Relaxed structures from a DFT study of a free-standing 1.8 nm thick (112) film of TaAs (I41md); 16 atomic layers, unlike faces with the top one Ta-terminated

They can include metastable forms, forms that only their symmetry keeps from distorting, and reference structures, such as a clean host or a free molecule. Many lattices were held, and may come from another functional.

A film (16 As and 16 Ta atoms), relaxed in PBEsol:
32
Lattice="4.8713 0 0 0 6.3454 0 0 0 31.1" pbc="T T F"
As 4.769 0.677 7.426
As 1.32 3.85 7.426
Ta 3.737 2.964 8.049
Ta 2.352 6.137 8.049
As 2.446 1.646 9.799
As 3.643 4.819 9.799
Ta 0.007 0.744 10.097
Ta 1.211 3.917 10.097
As 4.865 2.573 11.997
As 1.224 5.746 11.997
Ta 2.432 1.675 12.4
Ta 3.657 4.848 12.4
As 3.659 0.328 14.251
As 2.43 3.501 14.251
Ta 4.866 2.61 14.603
Ta 1.224 5.783 14.603
As 1.224 1.267 16.46
As 4.865 4.44 16.46
Ta 3.657 0.376 16.863
Ta 2.433 3.549 16.863
As 3.65 2.204 18.748
As 2.439 5.377 18.748
Ta 1.218 1.305 19.042
Ta 0 4.478 19.042
As 1.261 3.136 20.854
As 4.828 6.309 20.854
Ta 3.693 2.26 21.43
Ta 2.397 5.432 21.43
Ta 0.083 0.018 23.309
Ta 1.135 3.191 23.309
As 2.484 0.932 23.472
As 3.605 4.105 23.472

A film (16 As and 16 Ta atoms), relaxed in r2SCAN:
32
Lattice="4.8713 0 0 0 6.3454 0 0 0 31.1" pbc="T T F"
As 4.744 0.676 7.352
As 1.345 3.849 7.352
Ta 3.748 2.96 8.001
Ta 2.342 6.133 8.001
As 2.449 1.649 9.756
As 3.64 4.822 9.756
Ta 0.01 0.743 10.052
Ta 1.208 3.916 10.052
As 4.87 2.573 11.972
As 1.22 5.746 11.972
Ta 2.436 1.674 12.374
Ta 3.653 4.846 12.374
As 3.656 0.328 14.241
As 2.433 3.501 14.241
Ta 4.869 2.61 14.595
Ta 1.22 5.782 14.595
As 1.22 1.269 16.47
As 4.87 4.442 16.47
Ta 3.652 0.376 16.869
Ta 2.437 3.549 16.869
As 3.649 2.207 18.769
As 2.44 5.38 18.769
Ta 1.216 1.308 19.07
Ta 0.002 4.481 19.07
As 1.247 3.137 20.899
As 4.842 6.31 20.899
Ta 3.683 2.252 21.478
Ta 2.406 5.424 21.478
Ta 0.063 0.03 23.356
Ta 1.154 3.202 23.356
As 2.466 0.924 23.546
As 3.623 4.097 23.546

A film (16 As and 16 Ta atoms, net moment 3.6 μB), relaxed in r2SCAN:
32
Lattice="4.8713 0 0 0 6.3454 0 0 0 31.1" pbc="T T F"
As 4.73 0.655 7.331
As 1.359 3.827 7.331
Ta 3.768 2.954 8
Ta 2.321 6.127 8
As 2.443 1.661 9.764
As 3.646 4.833 9.764
Ta 0.004 0.756 10.046
Ta 1.214 3.929 10.046
As 0.003 2.583 11.976
As 1.215 5.755 11.976
Ta 2.439 1.679 12.372
Ta 3.651 4.851 12.372
As 3.655 0.333 14.244
As 2.435 3.506 14.244
Ta 0.001 2.613 14.597
Ta 1.216 5.785 14.597
As 1.22 1.269 16.476
As 4.869 4.442 16.476
Ta 3.651 0.375 16.869
Ta 2.438 3.548 16.869
As 3.646 2.206 18.769
As 2.443 5.379 18.769
Ta 1.213 1.306 19.076
Ta 0.005 4.479 19.076
As 1.243 3.14 20.911
As 4.846 6.313 20.911
Ta 3.666 2.255 21.465
Ta 2.423 5.428 21.465
Ta 0.07 0.013 23.369
Ta 1.148 3.186 23.369
As 2.478 0.918 23.533
As 3.611 4.09 23.533
